Relaxed surfaces of Hg5Si4Bi2F36 (P-3)

Miller indices refer to the conventional cell with roughly a = 5.1 Å, c = 28.2 Å. A slab's termination, or an adsorbate's site, needn't be the most stable one. Unless it was free, the lattice is the bulk crystal's, which may come from another functional.

A (0001) slab (2 Bi, 36 F, 5 Hg and 4 Si atoms), relaxed in r2SCAN+rVV10:
47
Lattice="5.0964 0 0 -2.5482 4.4136 0 0 0 40.0522" pbc="T T F"
F 1.712 0.018 7.485
F 4.225 1.473 7.485
F 1.708 2.922 7.485
Bi 0 2.942 8.454
F 0.742 1.568 9.807
F -1.562 2.987 9.807
F 0.82 4.272 9.807
Hg 2.548 1.471 11.206
F -0.579 1.263 12.404
F 1.744 3.281 12.404
F -1.165 4.284 12.404
Si 0 0 13.374
F 3.711 0.119 14.344
F 0.795 1.14 14.344
F 3.138 3.155 14.344
Hg 0 2.942 15.57
F 1.781 0.312 16.832
F 3.936 1.387 16.832
F 1.928 2.715 16.832
Si 2.548 1.471 17.802
F 3.166 0.227 18.773
F 1.162 1.558 18.773
F 3.317 2.628 18.773
Hg 0 0 20.026
F -0.769 1.785 21.28
F 1.386 2.855 21.28
F -0.618 4.187 21.28
Si 0 2.942 22.25
F 0.621 1.699 23.22
F -1.387 3.027 23.22
F 0.767 4.102 23.22
Hg 2.548 1.471 24.482
F -0.59 1.259 25.709
F 1.753 3.273 25.709
F -1.163 4.295 25.709
Si 0 0 26.679
F 3.713 0.13 27.648
F 0.804 1.133 27.648
F 3.127 3.151 27.648
Hg 0 2.942 28.846
F 1.729 0.141 30.245
F 4.11 1.426 30.245
F 1.806 2.846 30.245
Bi 2.548 1.471 31.599
F 0.84 1.491 32.567
F -1.677 2.94 32.567
F 0.837 4.396 32.567

A (0001) slab (4 Bi, 72 F, 10 Hg and 8 Si atoms), relaxed in r2SCAN+rVV10 with the first 48 atoms held:
94
Lattice="5.0964 0 0 -2.5482 4.4136 0 0 0 68.1465" pbc="T T F"
Hg 0 0 20.026
F -0.72 1.764 21.331
F 1.381 2.908 21.331
F -0.66 4.156 21.331
Si 0 2.942 22.303
F 0.662 1.73 23.276
F -1.381 2.976 23.276
F 0.719 4.122 23.276
Hg 2.548 1.471 24.583
F -0.646 1.221 25.875
F 1.813 3.243 25.875
F -1.167 4.362 25.875
Si 0 0 26.847
F 3.716 0.059 27.819
F 0.741 1.166 27.819
F 3.188 3.189 27.819
Hg 0 2.942 29.097
F 1.763 0.142 30.521
F 4.092 1.456 30.521
F 1.789 2.816 30.521
Bi 2.548 1.471 31.871
F 0.85 1.485 32.822
F -1.687 2.935 32.822
F 0.838 4.407 32.822
F 1.711 0.006 35.324
F 4.236 1.478 35.324
F 1.698 2.929 35.324
Bi 0 2.942 36.276
F 0.759 1.598 37.626
F -1.544 2.957 37.626
F 0.785 4.272 37.626
Hg 2.548 1.471 39.05
F -0.639 1.225 40.328
F 1.807 3.248 40.328
F -1.168 4.355 40.328
Si 0 0 41.299
F 3.716 0.051 42.272
F 0.735 1.17 42.272
F 3.194 3.192 42.272
Hg 0 2.942 43.564
F 1.829 0.292 44.871
F 3.929 1.438 44.871
F 1.886 2.684 44.871
Si 2.548 1.471 45.843
F 3.209 0.258 46.816
F 1.167 1.506 46.816
F 3.269 2.65 46.816
Hg 0 0 48.12
F 1.711 0.017 7.502
F 4.226 1.473 7.502
F 1.708 2.923 7.502
Bi 0 2.942 8.471
F 0.742 1.567 9.825
F -1.562 2.987 9.825
F 0.82 4.273 9.825
Hg 2.548 1.471 11.225
F -0.582 1.261 12.428
F 1.747 3.279 12.428
F -1.165 4.287 12.428
Si 0 0 13.397
F 3.711 0.115 14.368
F 0.792 1.142 14.368
F 3.142 3.157 14.368
Hg 0 2.942 15.6
F 1.774 0.317 16.854
F 3.935 1.377 16.854
F 1.936 2.719 16.854
Si 2.548 1.471 17.825
F 3.153 0.222 18.796
F 1.164 1.572 18.796
F 3.328 2.62 18.796
F -0.779 1.794 49.351
F 1.384 2.842 49.351
F -0.605 4.192 49.351
Si 0 2.942 50.322
F 0.612 1.695 51.292
F -1.387 3.036 51.292
F 0.774 4.096 51.292
Hg 2.548 1.471 52.546
F -0.593 1.257 53.779
F 1.756 3.271 53.779
F -1.163 4.299 53.779
Si 0 0 54.749
F 3.713 0.127 55.719
F 0.801 1.134 55.719
F 3.13 3.152 55.719
Hg 0 2.942 56.921
F 1.728 0.141 58.322
F 4.111 1.426 58.322
F 1.806 2.847 58.322
Bi 2.548 1.471 59.675
F 0.84 1.49 60.644
F -1.678 2.941 60.644
F 0.837 4.396 60.644
